Relaxed structures: bilayer AgGaP2Se6

The layers stand free in vacuum.

One layer alone (AgGaP2Se6), relaxed in r2SCAN+rVV10:
10
Lattice="6.3707 0 0 -3.1853 5.5172 0 0 0 25.92" pbc="T T F"
Se 4.394 0.099 14.609
Se 1.074 1.663 14.609
Se 4.088 3.756 14.609
P 3.185 1.839 15.202
Ga 0 0 16.32
Ag 0 3.678 16.32
P 3.185 1.839 17.437
Se 1.976 0.1 18.031
Se 5.296 1.662 18.031
Se 2.283 3.756 18.031
